Relaxed surfaces of Rb2CdSnTe4 (I-42m)

Miller indices refer to the conventional cell with roughly a = 8.8 Å, c = 7.4 Å. A slab's termination, or an adsorbate's site, needn't be the most stable one. Unless it was free, the lattice is the bulk crystal's, which may come from another functional.

A (110) slab (3 Cd, 6 Rb, 3 Sn and 12 Te atoms), relaxed in r2SCAN+rVV10:
24
Lattice="7.2434 0 0 -3.4676 6.3594 0 0 0 34.5849" pbc="T T F"
Rb -0.676 4.761 8.22
Te 0.907 1.493 8.898
Te 4.688 3.756 11.039
Sn 7.226 0.013 11.062
Cd 1.89 3.165 11.067
Te 1.033 5.928 11.081
Te 0.892 1.532 13.201
Rb 4.554 1.597 14.178
Rb -0.806 4.774 14.169
Te 2.777 4.705 15.151
Cd 7.23 0.002 17.292
Te 2.812 0.567 17.292
Te -0.868 2.754 17.292
Sn 1.877 3.183 17.292
Te 2.777 4.705 19.434
Rb 4.554 1.597 20.407
Rb -0.806 4.774 20.416
Te 0.892 1.532 21.384
Sn 7.226 0.013 23.523
Cd 1.89 3.165 23.518
Te 4.688 3.756 23.546
Te 1.033 5.928 23.504
Te 0.907 1.493 25.687
Rb -0.676 4.761 26.365

A (110) slab (3 Cd, 6 Rb, 3 Sn and 12 Te atoms), relaxed in r2SCAN+rVV10 with the first 11 atoms held:
24
Lattice="7.2434 0 0 -3.4676 6.3594 0 0 0 33.6125" pbc="T T F"
Te 0.904 1.523 13.206
Rb 4.566 1.59 14.178
Rb -0.79 4.77 14.178
Te 2.792 4.702 15.151
Cd 0 0 17.292
Te 2.825 0.564 17.292
Te -0.858 2.75 17.292
Sn 1.888 3.18 17.292
Te 2.792 4.702 19.434
Rb 4.566 1.59 20.407
Rb -0.79 4.77 20.407
Rb 4.584 1.584 8.301
Rb -0.803 4.783 8.301
Te 0.987 1.663 8.555
Sn 0.008 0.013 10.993
Cd 1.855 3.124 11.076
Te 4.678 3.637 11.088
Te 0.954 5.849 11.088
Te 0.901 1.517 21.273
Sn 3.762 6.336 23.421
Cd 1.876 3.16 23.508
Te 4.689 3.726 23.509
Te 1.026 5.9 23.509
Te 0.883 1.486 25.523

A (100) slab (3 Cd, 6 Rb, 3 Sn and 12 Te atoms), relaxed in r2SCAN+rVV10:
24
Lattice="7.3958 0 0 0 8.8081 0 0 0 27.737" pbc="T T F"
Te 1.943 1.507 7.926
Te 5.453 7.301 7.926
Cd 0 0 9.392
Sn 3.698 0 9.429
Rb 0 4.404 9.48
Rb 3.698 4.404 9.554
Te 5.476 1.523 10.947
Te 1.92 7.285 10.947
Te 1.769 2.887 12.357
Te 5.626 5.921 12.357
Rb 0 0 13.868
Rb 3.698 0 13.868
Sn 0 4.404 13.868
Cd 3.698 4.404 13.868
Te 5.626 2.887 15.38
Te 1.769 5.921 15.38
Te 1.92 1.523 16.79
Te 5.476 7.285 16.79
Rb 3.698 4.404 18.183
Cd 0 0 18.345
Sn 3.698 0 18.308
Rb 0 4.404 18.257
Te 5.453 1.507 19.811
Te 1.943 7.301 19.811

A (301) slab (4 Cd, 8 Rb, 4 Sn and 16 Te atoms), relaxed in r2SCAN+rVV10 with the first 12 atoms held:
32
Lattice="8.8081 0 0 -4.4041 11.9359 0 0 0 26.9017" pbc="T T F"
Te 2.89 2.67 11.986
Te -2.89 10.662 12.072
Rb 0 4.875 12.74
Sn 4.404 4.875 12.74
Te 1.514 11.024 13.408
Te 2.89 7.08 13.494
Rb 0 1.438 14.104
Cd 4.404 1.438 14.104
Te -1.514 7.732 14.714
Te 5.918 3.788 14.801
Sn 0 9.937 15.469
Rb 4.404 9.937 15.469
Te 1.483 0.93 8.005
Rb 4.132 3.942 8.442
Te 2.912 9.489 9.206
Cd 0.466 3.251 9.25
Te 1.251 5.784 9.282
Sn 4.358 11.697 9.997
Rb -0.011 11.83 9.992
Te 7.225 1.964 10.792
Te 5.992 5.943 10.765
Rb 0.016 8.328 11.339
Cd 4.372 8.28 11.307
Te 2.83 0.168 16.172
Te 1.439 4.226 16.2
Rb 4.303 6.485 16.785
Cd -0.009 6.679 16.912
Sn -0.901 3.365 17.321
Te 7.252 0.818 17.576
Te 1.472 8.974 17.626
Rb 4.177 2.538 18.387
Te -1.734 5.373 18.926

A (211) slab (3 Cd, 6 Rb, 3 Sn and 12 Te atoms), relaxed in r2SCAN+rVV10 with the first 8 atoms held:
24
Lattice="7.2434 0 0 -1.5797 11.3924 0 0 0 24.5918" pbc="T T F"
Sn 0 3.405 11.427
Rb -0.79 9.101 11.427
Te 4.498 3.046 11.661
Te 2.792 9.577 12.278
Te 0.904 5.851 12.388
Te 0.938 1.215 12.857
Cd 5.355 0.743 13.165
Rb 4.566 6.439 13.165
Rb 4.591 3.349 7.934
Te 0.895 8.376 8.216
Te 0.857 3.511 8.755
Te 4.598 11.323 8.768
Sn 3.394 8.971 9.027
Te 4.643 6.598 9.44
Cd 1.769 6.053 9.699
Rb 2.594 0.467 9.758
Rb 2.68 3.752 14.982
Sn 1.821 9.424 14.956
Te -0.901 9.035 15.133
Te 4.246 0.521 15.798
Te 6.251 4.074 15.821
Cd 0.138 6.479 15.963
Te 2.842 7.307 16.343
Rb 0.469 0.887 16.736
